Relaxed surfaces of Mn3Sn (P63/mmc)

Miller indices refer to the conventional cell with roughly a = 5.7 Å, c = 4.5 Å. A slab's termination, or an adsorbate's site, needn't be the most stable one. Unless it was free, the lattice is the bulk crystal's, which may come from another functional.

A (10-10) slab (12 Mn and 4 Sn atoms, net moment 0.8 μB), relaxed in RPBE with the first 8 atoms held:
16
Lattice="4.5734 0 0 0 5.5874 0 0 0 22.5155" pbc="T T F"
Sn 1.143 0 5.725
Mn 1.143 2.794 6.366
Mn 3.43 1.388 6.707
Mn 3.43 4.199 6.707
Mn 1.143 1.446 8.328
Mn 1.143 4.141 8.328
Sn 3.43 0 9.186
Mn 3.43 2.794 9.197
Sn 1.143 2.794 10.813
Mn 1.143 0 10.958
Mn 3.43 1.35 11.697
Mn 3.43 4.238 11.697
Mn 1.143 1.358 13.249
Mn 1.143 4.23 13.249
Mn 3.43 0 14.07
Sn 3.43 2.794 14.184

A (10-10) slab (12 Mn and 4 Sn atoms, net moment 1.2 μB), relaxed in RPBE with the first 8 atoms held:
16
Lattice="4.5734 0 0 0 5.5874 0 0 0 22.5155" pbc="T T F"
Sn 3.43 2.794 5.824
Mn 3.43 0 5.92
Mn 1.143 1.355 6.759
Mn 1.143 4.232 6.759
Mn 3.43 1.329 8.299
Mn 3.43 4.258 8.299
Mn 1.143 0 9.062
Sn 1.143 2.794 9.197
Sn 3.43 0 10.828
Mn 3.43 2.794 10.914
Mn 1.143 1.407 11.601
Mn 1.143 4.18 11.601
Mn 3.43 1.381 13.313
Mn 3.43 4.206 13.313
Mn 1.143 2.794 13.531
Sn 1.143 0 14.232

A (10-10) slab with N added as an adsorbate (24 Mn, 1 N and 8 Sn atoms, net moment 0.9 μB), relaxed in RPBE with the first 16 atoms held:
33
Lattice="4.5734 5.5874 0 -4.5734 5.5874 0 0 0 22.5155" pbc="T T F"
Sn -3.43 5.587 5.725
Sn 1.143 5.587 5.725
Mn 1.143 2.794 6.366
Mn 1.143 8.381 6.366
Mn -1.143 4.199 6.707
Mn 3.43 4.199 6.707
Mn -1.143 6.976 6.707
Mn 3.43 6.976 6.707
Mn 1.143 1.446 8.328
Mn 1.143 4.141 8.328
Mn 1.143 7.034 8.328
Mn 1.143 9.729 8.328
Mn -1.143 2.794 9.197
Sn -1.143 5.587 9.186
Sn 3.43 5.587 9.186
Mn -1.143 8.381 9.197
Sn 1.143 2.768 10.792
Sn 1.143 8.408 10.792
Mn -3.43 5.588 10.964
Mn 1.143 5.587 10.957
Mn -1.128 4.245 11.708
Mn 3.415 4.245 11.708
Mn -1.129 6.93 11.708
Mn 3.415 6.93 11.708
Mn 1.143 4.091 13.196
Mn 1.143 7.084 13.193
Mn -3.43 4.262 13.309
Mn -3.43 6.913 13.308
Mn -0.821 5.588 14.041
Mn 3.107 5.588 14.041
Sn -1.144 2.793 14.167
N 1.143 5.589 14.239
Sn -1.143 8.381 14.167

A (10-10) slab (24 Mn and 8 Sn atoms, net moment 1.6 μB), relaxed in RPBE with the first 16 atoms held:
32
Lattice="4.5734 5.5874 0 -4.5734 5.5874 0 0 0 22.5155" pbc="T T F"
Sn -3.43 5.587 5.725
Sn 1.143 5.587 5.725
Mn 1.143 2.794 6.366
Mn 1.143 8.381 6.366
Mn -1.143 4.199 6.707
Mn 3.43 4.199 6.707
Mn -1.143 6.976 6.707
Mn 3.43 6.976 6.707
Mn 1.143 1.446 8.328
Mn 1.143 4.141 8.328
Mn 1.143 7.034 8.328
Mn 1.143 9.729 8.328
Mn -1.143 2.794 9.197
Sn -1.143 5.587 9.186
Sn 3.43 5.587 9.186
Mn -1.143 8.381 9.197
Sn 1.143 2.794 10.814
Sn 1.143 8.381 10.814
Mn -3.43 5.588 10.966
Mn 1.143 5.587 10.957
Mn -1.144 4.238 11.691
Mn 3.431 4.238 11.691
Mn -1.144 6.937 11.691
Mn 3.431 6.937 11.691
Mn 1.143 4.234 13.245
Mn 1.143 6.941 13.242
Mn -3.43 4.227 13.257
Mn -3.43 6.948 13.257
Mn -1.139 5.588 14.058
Mn 3.426 5.588 14.058
Sn -1.144 2.793 14.173
Sn -1.143 8.381 14.173
